Relaxed structures from a DFT study of the ligand transfer F* + AlCl(CH3)2 → CH3* + AlFCl(CH3), which hands CH3 to the added Al atom (originally bonded to 5 F; already with 2 CH3 in place of as many F) on α-AlF3(01-12) with one added AlF3 unit

They can include metastable forms and reference structures, such as a clean host or a free molecule. Learned potentials proposed many of the starting structures, and made any amorphous part.

A slab (Al49C2F145H6), relaxed in r2SCAN+rVV10 with the first 56 atoms held:
202
Lattice="13.872 0 0 0.5614 13.8607 0 0 0 27.5" pbc="T T F"
F 6.68 0.451 6
F 13.616 0.451 6.001
F 3.353 3.916 6
F 10.285 3.914 6.001
F 6.958 7.379 6.001
F 13.898 7.383 6
F 3.633 10.847 6
F 10.57 10.849 6
F 1.965 0.369 7.363
F 8.901 0.369 7.363
F 3.991 1.794 7.396
F 10.927 1.794 7.397
F 5.574 3.834 7.363
F 12.509 3.834 7.362
F 0.663 5.26 7.395
F 7.6 5.259 7.396
F 2.246 7.3 7.363
F 9.181 7.299 7.362
F 4.272 8.725 7.396
F 11.207 8.725 7.395
F 5.854 10.765 7.363
F 12.791 10.765 7.363
F 0.944 12.19 7.396
F 7.88 12.19 7.396
Al 0.153 0.141 7.579
Al 7.089 0.141 7.579
Al 3.762 3.606 7.579
Al 10.697 3.606 7.58
Al 0.434 7.072 7.579
Al 7.37 7.071 7.579
Al 4.042 10.536 7.579
Al 10.978 10.537 7.579
Al 3.605 0.18 7.966
Al 10.541 0.18 7.967
Al 0.277 3.646 7.966
Al 7.214 3.645 7.967
Al 3.886 7.111 7.966
Al 10.822 7.111 7.965
Al 0.559 10.576 7.966
Al 7.494 10.576 7.966
F 6.93 1.913 8.076
F 13.866 1.913 8.076
F 2.002 3.298 8.083
F 8.938 3.297 8.086
F 3.603 5.378 8.076
F 10.539 5.378 8.075
F 5.611 6.763 8.085
F 12.546 6.763 8.082
F 7.211 8.843 8.075
F 14.147 8.843 8.077
F 2.283 10.227 8.084
F 9.219 10.228 8.083
F 3.883 12.308 8.076
F 10.819 12.308 8.077
F 5.891 13.693 8.084
F 12.827 13.693 8.084
F 4.144 3.336 9.422
F 11.074 3.343 9.426
F 0.811 6.801 9.418
F 7.747 6.806 9.425
F 4.424 10.263 9.419
F 11.352 10.27 9.423
F 8.036 13.735 9.42
F 1.078 13.755 9.46
F 3.288 0.619 9.605
F 10.246 0.604 9.62
F 6.899 4.07 9.616
F 13.838 4.052 9.618
F 3.574 7.533 9.615
F 10.506 7.533 9.614
F 7.18 11 9.615
F 14.116 10.996 9.614
F 5.466 0.604 10.847
F 12.402 0.601 10.944
F 0.672 2.01 10.94
F 7.604 2.019 10.887
F 2.133 4.057 10.872
F 9.063 4.068 10.878
F 4.274 5.478 10.885
F 11.207 5.484 10.886
F 5.736 7.527 10.879
F 12.669 7.53 10.876
F 0.947 8.939 10.866
F 7.881 8.949 10.887
F 2.413 10.984 10.87
F 9.342 10.995 10.881
F 4.572 12.407 10.858
F 11.491 12.412 10.886
Al 7.212 0.279 11.135
Al 3.88 3.738 11.135
Al 10.816 3.743 11.144
Al 0.55 7.206 11.135
Al 7.488 7.209 11.141
Al 4.161 10.67 11.132
Al 11.098 10.674 11.141
Al 0.282 0.268 11.223
Al 3.753 0.277 11.315
Al 4.022 7.209 11.35
Al 0.696 10.665 11.347
Al 10.684 0.282 11.362
Al 0.415 3.743 11.356
Al 7.353 3.749 11.35
Al 10.958 7.213 11.352
Al 7.63 10.679 11.352
F 3.509 2.035 11.618
F 10.421 2.048 11.616
F 5.599 3.423 11.612
F 12.531 3.428 11.619
F 7.099 5.511 11.617
F 14.035 5.511 11.598
F 2.269 6.885 11.609
F 9.202 6.889 11.613
F 3.777 8.972 11.616
F 10.704 8.975 11.612
F 12.811 10.342 11.607
F 5.877 10.353 11.612
F 7.378 12.444 11.613
F 14.323 12.415 11.622
F 2.585 13.792 11.609
F 9.483 13.82 11.608
F 6.89 0.741 12.879
F 3.571 4.19 12.879
F 10.497 4.211 12.879
F 7.178 7.676 12.879
F 14.115 7.665 12.871
F 3.859 11.149 12.867
F 10.78 11.134 12.876
F 4.224 0.006 13.024
F 0.037 0.673 12.97
F 11.033 0.006 13.08
F 0.823 3.528 13.068
F 7.739 3.478 13.072
F 4.413 6.927 13.067
F 11.343 6.943 13.072
F 1.093 10.346 13.053
F 8.004 10.414 13.078
F 2.2 0.675 14.291
F 1.246 12.481 14.32
F 9.045 0.632 14.438
F 11.19 2.155 14.423
F 5.72 4.11 14.401
F 12.651 4.133 14.415
F 0.944 5.623 14.434
F 7.868 5.615 14.421
F 2.401 7.573 14.407
F 9.328 7.571 14.423
F 4.55 9.072 14.376
F 11.469 9.076 14.419
F 5.993 11.034 14.447
F 12.937 11.022 14.392
F 8.121 12.548 14.423
Al 7.311 0.424 14.527
F 4.286 2.149 14.503
Al 3.98 3.904 14.528
Al 10.914 3.886 14.527
Al 0.653 7.355 14.523
Al 7.588 7.353 14.528
Al 4.254 10.803 14.515
Al 11.197 10.815 14.525
Al 0.444 0.362 14.718
Al 3.89 0.386 14.788
Al 10.835 0.396 14.92
Al 0.543 3.868 14.902
Al 7.487 3.871 14.909
Al 4.16 7.341 14.902
Al 11.095 7.331 14.917
Al 0.834 10.802 14.881
Al 7.766 10.795 14.923
F 5.661 0.118 15.127
F 12.594 0.071 15.068
F 0.24 2.109 15.052
F 7.169 2.068 15.127
F 2.367 3.565 15.113
F 9.28 3.567 15.105
F 3.856 5.542 15.139
F 10.776 5.534 15.133
F 5.96 7.028 15.096
F 12.895 7.03 15.095
F 0.531 8.995 15.127
F 7.457 8.998 15.138
F 2.645 10.479 15.105
F 9.561 10.493 15.094
F 4.127 12.48 15.086
F 11.061 12.45 15.141
F 0.965 0.082 16.401
F 3.514 0.733 16.474
F 10.524 0.815 16.501
F 0.274 4.28 16.494
F 7.164 4.272 16.49
F 10.803 7.746 16.499
F 3.878 7.778 16.481
F 0.531 11.2 16.468
F 7.476 11.222 16.505
Al 2.22 0.2 17.702
H 2.736 11.511 17.699
H 4.38 12.089 18.031
H 1.556 2.634 18.122
C 3.318 12.274 18.225
C 1.803 1.769 18.745
H 3.165 12.094 19.292
H 0.936 1.594 19.388
H 2.624 2.063 19.404

A slab (Al50C4ClF145H12), relaxed in r2SCAN+rVV10 with the first 56 atoms held:
212
Lattice="13.872 0 0 0.5614 13.8607 0 0 0 27.5" pbc="T T F"
F 6.68 0.451 6
F 13.616 0.451 6.001
F 3.353 3.916 6
F 10.285 3.914 6.001
F 6.958 7.379 6.001
F 13.898 7.383 6
F 3.633 10.847 6
F 10.57 10.849 6
F 1.965 0.369 7.363
F 8.901 0.369 7.363
F 3.991 1.794 7.396
F 10.927 1.794 7.397
F 5.574 3.834 7.363
F 12.509 3.834 7.362
F 0.663 5.26 7.395
F 7.6 5.259 7.396
F 2.246 7.3 7.363
F 9.181 7.299 7.362
F 4.272 8.725 7.396
F 11.207 8.725 7.395
F 5.854 10.765 7.363
F 12.791 10.765 7.363
F 0.944 12.19 7.396
F 7.88 12.19 7.396
Al 0.153 0.141 7.579
Al 7.089 0.141 7.579
Al 3.762 3.606 7.579
Al 10.697 3.606 7.58
Al 0.434 7.072 7.579
Al 7.37 7.071 7.579
Al 4.042 10.536 7.579
Al 10.978 10.537 7.579
Al 3.605 0.18 7.966
Al 10.541 0.18 7.967
Al 0.277 3.646 7.966
Al 7.214 3.645 7.967
Al 3.886 7.111 7.966
Al 10.822 7.111 7.965
Al 0.559 10.576 7.966
Al 7.494 10.576 7.966
F 6.93 1.913 8.076
F 13.866 1.913 8.076
F 2.002 3.298 8.083
F 8.938 3.297 8.086
F 3.603 5.378 8.076
F 10.539 5.378 8.075
F 5.611 6.763 8.085
F 12.546 6.763 8.082
F 7.211 8.843 8.075
F 14.147 8.843 8.077
F 2.283 10.227 8.084
F 9.219 10.228 8.083
F 3.883 12.308 8.076
F 10.819 12.308 8.077
F 5.891 13.693 8.084
F 12.827 13.693 8.084
F 4.141 3.337 9.423
F 11.076 3.34 9.418
F 0.814 6.795 9.417
F 7.743 6.808 9.423
F 4.43 10.262 9.412
F 8.034 13.738 9.421
F 11.334 10.293 9.465
F 1.082 13.751 9.458
F 3.283 0.623 9.604
F 10.245 0.586 9.622
F 6.892 4.071 9.614
F 13.838 4.055 9.618
F 3.567 7.535 9.614
F 10.505 7.53 9.614
F 7.201 11.004 9.619
F 14.109 11.01 9.604
F 5.46 0.61 10.844
F 0.961 8.935 10.844
F 2.417 10.989 10.844
F 12.405 0.595 10.931
F 0.67 2.009 10.939
F 7.598 2.023 10.886
F 2.13 4.058 10.871
F 9.057 4.071 10.869
F 4.269 5.482 10.887
F 11.207 5.478 10.872
F 5.73 7.53 10.874
F 12.673 7.524 10.871
F 7.879 8.952 10.887
F 4.568 12.412 10.854
F 9.353 11.003 10.961
F 11.494 12.405 10.951
Al 7.209 0.282 11.136
Al 3.877 3.741 11.135
Al 10.812 3.743 11.133
Al 0.548 7.206 11.13
Al 7.487 7.213 11.139
Al 4.163 10.674 11.12
Al 0.279 0.267 11.216
Al 11.107 10.665 11.233
Al 3.751 0.282 11.311
Al 7.348 3.753 11.348
Al 4.018 7.214 11.347
Al 0.702 10.663 11.312
Al 10.681 0.281 11.363
Al 0.412 3.744 11.353
Al 10.957 7.204 11.35
Al 7.633 10.683 11.359
F 3.504 2.039 11.621
F 10.417 2.051 11.593
F 5.593 3.426 11.614
F 12.529 3.428 11.614
F 7.092 5.513 11.613
F 14.037 5.512 11.605
F 2.266 6.889 11.613
F 9.199 6.88 11.609
F 3.771 8.979 11.613
F 10.707 8.952 11.626
F 12.845 10.317 11.61
F 5.87 10.358 11.602
F 14.337 12.408 11.628
F 7.365 12.451 11.612
F 2.583 13.795 11.611
F 9.477 13.829 11.615
F 6.873 0.752 12.877
F 3.566 4.196 12.879
F 10.49 4.2 12.865
F 7.16 7.674 12.873
F 14.114 7.687 12.871
F 3.841 11.157 12.859
F 4.213 0.006 13.025
F 0.034 0.667 12.969
F 1.145 10.333 13.019
F 10.883 11.05 12.989
F 11.055 0.066 13.07
F 0.824 3.52 13.064
F 7.726 3.483 13.072
F 4.398 6.938 13.069
F 11.357 6.905 13.061
F 7.965 10.413 13.079
F 2.193 0.682 14.298
F 1.264 12.481 14.342
F 9.034 0.691 14.421
F 11.211 2.164 14.435
F 5.711 4.12 14.417
F 12.653 4.142 14.393
F 0.943 5.627 14.409
F 7.862 5.62 14.422
F 2.387 7.587 14.419
F 9.318 7.578 14.372
F 11.49 9.025 14.403
F 4.542 9.084 14.374
F 13.008 11.045 14.406
F 5.987 11.058 14.425
F 8.117 12.568 14.43
Al 7.308 0.439 14.522
F 4.274 2.156 14.505
Al 3.973 3.914 14.529
Al 10.911 3.886 14.511
Al 0.641 7.356 14.52
Al 7.584 7.361 14.521
Al 4.264 10.814 14.497
Al 0.435 0.383 14.71
Al 3.889 0.392 14.783
Al 0.864 10.783 14.771
Al 11.244 10.773 14.761
Al 10.822 0.406 14.899
Al 0.535 3.88 14.888
Al 7.486 3.878 14.911
Al 4.157 7.348 14.902
Al 11.08 7.325 14.898
Al 7.763 10.8 14.916
F 9.51 10.471 15.048
F 11.013 12.515 15.034
F 5.651 0.126 15.126
F 12.599 0.062 15.077
F 0.232 2.119 15.058
F 7.144 2.079 15.135
F 2.358 3.572 15.113
F 9.276 3.559 15.09
F 10.771 5.522 15.102
F 3.84 5.553 15.142
F 5.949 7.027 15.091
F 12.902 7.034 15.123
F 0.539 9.019 15.135
F 7.428 8.996 15.138
F 2.643 10.486 15.101
F 4.114 12.483 15.091
F 0.956 0.087 16.403
F 3.508 0.732 16.475
F 10.533 0.817 16.491
F 0.268 4.301 16.479
F 7.174 4.277 16.496
F 10.723 7.633 16.491
F 3.868 7.801 16.477
F 0.642 11.209 16.465
F 7.433 11.226 16.493
Cl 11.613 10.462 17.025
Al 2.198 0.298 17.705
H 2.99 11.59 17.658
H 1.459 2.725 18.028
Al 13.577 11.096 18.025
H 13.024 13.611 17.963
H 14.201 8.633 18.302
C 3.266 12.396 18.344
H 4.349 12.329 18.49
C 1.838 1.927 18.673
C 13.344 12.889 18.719
C 14.254 9.526 18.933
H 2.738 2.307 19.166
H 1.425 9.645 19.238
H 14.245 13.277 19.204
H 2.812 12.152 19.308
H 1.091 1.78 19.457
H 12.565 12.89 19.489
H 13.68 9.301 19.836

A slab (Al50C4ClF145H12), relaxed in r2SCAN+rVV10 with the first 56 atoms held:
212
Lattice="13.872 0 0 0.5614 13.8607 0 0 0 27.5" pbc="T T F"
F 6.68 0.451 6
F 13.616 0.451 6.001
F 3.353 3.916 6
F 10.285 3.914 6.001
F 6.958 7.379 6.001
F 13.898 7.383 6
F 3.633 10.847 6
F 10.57 10.849 6
F 1.965 0.369 7.363
F 8.901 0.369 7.363
F 3.991 1.794 7.396
F 10.927 1.794 7.397
F 5.574 3.834 7.363
F 12.509 3.834 7.362
F 0.663 5.26 7.395
F 7.6 5.259 7.396
F 2.246 7.3 7.363
F 9.181 7.299 7.362
F 4.272 8.725 7.396
F 11.207 8.725 7.395
F 5.854 10.765 7.363
F 12.791 10.765 7.363
F 0.944 12.19 7.396
F 7.88 12.19 7.396
Al 0.153 0.141 7.579
Al 7.089 0.141 7.579
Al 3.762 3.606 7.579
Al 10.697 3.606 7.58
Al 0.434 7.072 7.579
Al 7.37 7.071 7.579
Al 4.042 10.536 7.579
Al 10.978 10.537 7.579
Al 3.605 0.18 7.966
Al 10.541 0.18 7.967
Al 0.277 3.646 7.966
Al 7.214 3.645 7.967
Al 3.886 7.111 7.966
Al 10.822 7.111 7.965
Al 0.559 10.576 7.966
Al 7.494 10.576 7.966
F 6.93 1.913 8.076
F 13.866 1.913 8.076
F 2.002 3.298 8.083
F 8.938 3.297 8.086
F 3.603 5.378 8.076
F 10.539 5.378 8.075
F 5.611 6.763 8.085
F 12.546 6.763 8.082
F 7.211 8.843 8.075
F 14.147 8.843 8.077
F 2.283 10.227 8.084
F 9.219 10.228 8.083
F 3.883 12.308 8.076
F 10.819 12.308 8.077
F 5.891 13.693 8.084
F 12.827 13.693 8.084
F 4.141 3.337 9.423
F 11.076 3.34 9.418
F 0.813 6.794 9.417
F 7.743 6.807 9.423
F 4.429 10.262 9.412
F 8.034 13.738 9.421
F 11.334 10.293 9.465
F 1.082 13.751 9.458
F 3.283 0.623 9.604
F 10.245 0.586 9.622
F 6.892 4.071 9.614
F 13.839 4.055 9.618
F 3.567 7.535 9.614
F 10.506 7.53 9.614
F 7.2 11.004 9.618
F 14.109 11.01 9.604
F 5.46 0.61 10.844
F 0.96 8.935 10.844
F 2.417 10.989 10.843
F 12.405 0.595 10.931
F 0.671 2.008 10.94
F 7.599 2.024 10.886
F 2.131 4.058 10.872
F 9.057 4.071 10.869
F 4.269 5.482 10.888
F 11.208 5.478 10.872
F 5.73 7.53 10.875
F 12.672 7.523 10.871
F 7.879 8.952 10.886
F 4.568 12.412 10.854
F 9.353 11.003 10.96
F 11.493 12.405 10.951
Al 7.209 0.282 11.136
Al 3.878 3.741 11.135
Al 10.812 3.742 11.132
Al 0.548 7.205 11.13
Al 7.486 7.213 11.139
Al 4.162 10.674 11.12
Al 0.279 0.266 11.216
Al 11.107 10.665 11.233
Al 3.751 0.282 11.311
Al 7.349 3.753 11.348
Al 4.018 7.214 11.347
Al 0.701 10.662 11.311
Al 10.681 0.281 11.363
Al 0.412 3.743 11.353
Al 10.957 7.204 11.351
Al 7.632 10.684 11.359
F 3.504 2.039 11.621
F 10.417 2.051 11.593
F 5.593 3.426 11.614
F 12.53 3.427 11.614
F 7.091 5.513 11.612
F 14.037 5.512 11.605
F 2.265 6.889 11.613
F 9.198 6.88 11.609
F 3.771 8.979 11.613
F 10.706 8.951 11.626
F 12.844 10.317 11.609
F 5.869 10.358 11.602
F 14.337 12.408 11.628
F 7.365 12.451 11.611
F 2.583 13.795 11.611
F 9.477 13.829 11.615
F 6.872 0.753 12.877
F 3.569 4.196 12.88
F 10.491 4.199 12.865
F 7.16 7.675 12.873
F 14.113 7.686 12.871
F 3.839 11.157 12.858
F 4.213 0.007 13.025
F 0.034 0.666 12.97
F 1.143 10.332 13.018
F 10.882 11.049 12.989
F 11.056 0.066 13.069
F 0.825 3.518 13.064
F 7.726 3.485 13.072
F 4.398 6.939 13.07
F 11.355 6.905 13.063
F 7.965 10.413 13.078
F 2.193 0.68 14.299
F 1.262 12.479 14.341
F 9.034 0.691 14.418
F 11.214 2.163 14.433
F 5.713 4.121 14.419
F 12.655 4.141 14.394
F 0.944 5.626 14.41
F 7.861 5.621 14.421
F 2.386 7.587 14.421
F 9.316 7.58 14.377
F 11.487 9.024 14.406
F 4.542 9.085 14.375
F 13.005 11.043 14.405
F 5.985 11.058 14.42
F 8.117 12.569 14.426
Al 7.308 0.44 14.521
F 4.276 2.156 14.506
Al 3.975 3.914 14.53
Al 10.913 3.884 14.511
Al 0.64 7.354 14.52
Al 7.582 7.363 14.521
Al 4.263 10.815 14.496
Al 0.435 0.381 14.711
Al 3.89 0.392 14.784
Al 0.862 10.782 14.769
Al 11.242 10.772 14.76
Al 10.822 0.405 14.899
Al 0.537 3.879 14.888
Al 7.489 3.879 14.912
Al 4.156 7.348 14.903
Al 11.079 7.323 14.901
Al 7.761 10.802 14.914
F 9.507 10.472 15.047
F 11.012 12.515 15.032
F 5.652 0.126 15.126
F 12.599 0.061 15.079
F 0.234 2.117 15.059
F 7.145 2.08 15.134
F 2.36 3.571 15.113
F 9.278 3.557 15.088
F 10.771 5.52 15.103
F 3.841 5.553 15.143
F 5.948 7.028 15.092
F 12.901 7.031 15.121
F 0.536 9.018 15.133
F 7.425 8.998 15.137
F 2.642 10.486 15.1
F 4.114 12.483 15.091
F 0.955 0.084 16.404
F 3.508 0.731 16.477
F 10.532 0.817 16.49
F 0.275 4.296 16.481
F 7.185 4.286 16.496
F 10.717 7.623 16.494
F 3.865 7.803 16.478
F 0.638 11.207 16.463
F 7.429 11.229 16.491
Cl 11.604 10.469 17.026
H 2.98 11.578 17.644
Al 2.199 0.286 17.705
H 1.53 2.731 18.031
Al 13.583 11.055 18.025
H 13.063 13.573 18.016
H 14.092 8.563 18.267
C 3.275 12.38 18.329
H 4.361 12.308 18.449
C 1.828 1.905 18.684
C 13.369 12.834 18.761
C 0.392 9.454 18.877
H 1.467 9.518 19.066
H 2.697 2.24 19.258
H 2.841 12.133 19.301
H 14.274 13.2 19.256
H 1.013 1.768 19.4
H 12.588 12.83 19.527
H 13.782 9.268 19.841

A slab (Al50C4ClF145H12), relaxed in r2SCAN+rVV10 with the first 56 atoms held:
212
Lattice="13.872 0 0 0.5614 13.8607 0 0 0 27.5" pbc="T T F"
F 6.68 0.451 6
F 13.616 0.451 6.001
F 3.353 3.916 6
F 10.285 3.914 6.001
F 6.958 7.379 6.001
F 13.898 7.383 6
F 3.633 10.847 6
F 10.57 10.849 6
F 1.965 0.369 7.363
F 8.901 0.369 7.363
F 3.991 1.794 7.396
F 10.927 1.794 7.397
F 5.574 3.834 7.363
F 12.509 3.834 7.362
F 0.663 5.26 7.395
F 7.6 5.259 7.396
F 2.246 7.3 7.363
F 9.181 7.299 7.362
F 4.272 8.725 7.396
F 11.207 8.725 7.395
F 5.854 10.765 7.363
F 12.791 10.765 7.363
F 0.944 12.19 7.396
F 7.88 12.19 7.396
Al 0.153 0.141 7.579
Al 7.089 0.141 7.579
Al 3.762 3.606 7.579
Al 10.697 3.606 7.58
Al 0.434 7.072 7.579
Al 7.37 7.071 7.579
Al 4.042 10.536 7.579
Al 10.978 10.537 7.579
Al 3.605 0.18 7.966
Al 10.541 0.18 7.967
Al 0.277 3.646 7.966
Al 7.214 3.645 7.967
Al 3.886 7.111 7.966
Al 10.822 7.111 7.965
Al 0.559 10.576 7.966
Al 7.494 10.576 7.966
F 6.93 1.913 8.076
F 13.866 1.913 8.076
F 2.002 3.298 8.083
F 8.938 3.297 8.086
F 3.603 5.378 8.076
F 10.539 5.378 8.075
F 5.611 6.763 8.085
F 12.546 6.763 8.082
F 7.211 8.843 8.075
F 14.147 8.843 8.077
F 2.283 10.227 8.084
F 9.219 10.228 8.083
F 3.883 12.308 8.076
F 10.819 12.308 8.077
F 5.891 13.693 8.084
F 12.827 13.693 8.084
F 4.143 3.337 9.422
F 11.072 3.351 9.42
F 0.808 6.795 9.419
F 7.742 6.808 9.426
F 4.426 10.264 9.413
F 8.037 13.743 9.425
F 11.333 10.299 9.46
F 1.082 13.752 9.454
F 3.292 0.623 9.606
F 10.231 0.579 9.616
F 6.896 4.073 9.614
F 13.831 4.052 9.616
F 3.57 7.533 9.615
F 10.509 7.506 9.62
F 7.199 11.011 9.615
F 14.121 10.997 9.611
F 5.468 0.619 10.863
F 12.399 0.599 10.921
F 0.669 2.004 10.933
F 7.605 2.029 10.889
F 2.127 4.054 10.863
F 9.057 4.089 10.888
F 4.27 5.479 10.888
F 11.206 5.47 10.922
F 5.731 7.533 10.882
F 12.666 7.512 10.886
F 0.96 8.928 10.858
F 7.882 8.954 10.883
F 2.416 10.989 10.858
F 9.351 11.007 10.948
F 4.573 12.416 10.853
F 11.494 12.413 10.991
Al 7.214 0.287 11.14
Al 3.873 3.741 11.134
Al 10.81 3.741 11.139
Al 0.547 7.201 11.136
Al 7.485 7.217 11.142
Al 4.16 10.674 11.124
Al 0.281 0.261 11.212
Al 11.105 10.655 11.225
Al 3.753 0.281 11.317
Al 10.679 0.293 11.341
Al 0.41 3.738 11.348
Al 7.343 3.761 11.349
Al 4.016 7.213 11.35
Al 0.702 10.656 11.342
Al 10.953 7.201 11.369
Al 7.63 10.688 11.352
F 3.501 2.039 11.62
F 10.393 2.056 11.557
F 5.59 3.426 11.613
F 12.525 3.412 11.611
F 7.083 5.519 11.616
F 14.034 5.502 11.601
F 2.266 6.879 11.612
F 9.193 6.876 11.617
F 10.694 8.942 11.612
F 3.772 8.976 11.614
F 12.837 10.308 11.595
F 5.872 10.357 11.591
F 14.324 12.411 11.617
F 7.369 12.459 11.613
F 2.584 13.794 11.61
F 9.485 13.831 11.628
F 6.925 0.765 12.895
F 10.49 4.11 12.91
F 3.548 4.191 12.878
F 7.177 7.686 12.881
F 14.108 7.659 12.875
F 3.864 11.161 12.855
F 4.227 0.018 13.029
F 13.892 0.67 12.958
F 1.119 10.337 13.041
F 10.865 10.992 12.968
F 11.038 0.221 13.077
F 0.821 3.515 13.059
F 7.719 3.489 13.073
F 4.403 6.928 13.069
F 11.321 6.912 13.094
F 7.946 10.421 13.072
F 2.197 0.7 14.277
F 1.275 12.489 14.293
F 5.691 4.138 14.387
F 12.625 4.095 14.361
F 0.932 5.612 14.432
F 7.849 5.629 14.415
F 2.389 7.57 14.41
F 4.565 9.076 14.361
F 12.979 11.048 14.383
F 8.131 12.588 14.408
F 4.274 2.162 14.519
Al 3.952 3.915 14.53
Al 0.64 7.354 14.528
Al 7.574 7.374 14.535
F 9.315 7.574 14.464
F 11.504 9.02 14.467
Al 4.253 10.808 14.502
F 5.983 11.069 14.454
Al 7.293 0.447 14.552
Al 10.893 3.889 14.573
Al 0.455 0.355 14.695
F 9.043 0.725 14.653
Al 11.239 10.762 14.748
Al 3.879 0.392 14.79
F 11.166 2.149 14.816
F 10.94 12.518 14.843
Al 10.843 0.354 14.879
Al 0.519 3.86 14.881
Al 7.445 3.902 14.899
Al 11.093 7.327 14.949
Al 4.151 7.352 14.899
Al 0.842 10.801 14.862
Al 7.76 10.808 14.906
F 0.211 2.096 15.031
F 9.497 10.451 15.007
F 12.591 0.038 15.061
F 5.648 0.122 15.142
F 7.108 2.1 15.126
F 2.339 3.565 15.122
F 9.236 3.586 15.108
F 3.83 5.549 15.147
F 5.945 7.023 15.097
F 12.898 6.998 15.118
F 0.52 8.995 15.131
F 7.407 9.011 15.146
F 2.656 10.456 15.076
F 4.103 12.489 15.079
F 10.775 5.518 15.163
F 0.958 0.104 16.387
F 3.496 0.734 16.475
F 0.196 4.25 16.47
F 7.133 4.288 16.488
F 10.788 7.661 16.548
F 3.872 7.799 16.475
F 0.662 11.238 16.458
F 7.485 11.271 16.486
F 10.656 0.3 16.641
Cl 11.547 10.805 17.029
Al 2.191 0.237 17.71
H 2.752 11.551 17.713
Al 11.365 12.921 18.021
H 1.386 2.639 18.106
H 8.824 12.651 18.095
H 4.354 12.158 18.168
H 13.88 12.778 18.171
C 3.277 12.324 18.28
C 1.841 1.851 18.713
H 12.773 0.472 18.839
C 9.596 12.97 18.803
C 13.115 13.263 18.782
H 2.762 2.262 19.139
H 8.777 0.111 19.158
H 3.044 12.145 19.333
H 1.167 1.667 19.554
H 9.516 12.297 19.661
H 13.205 12.858 19.794
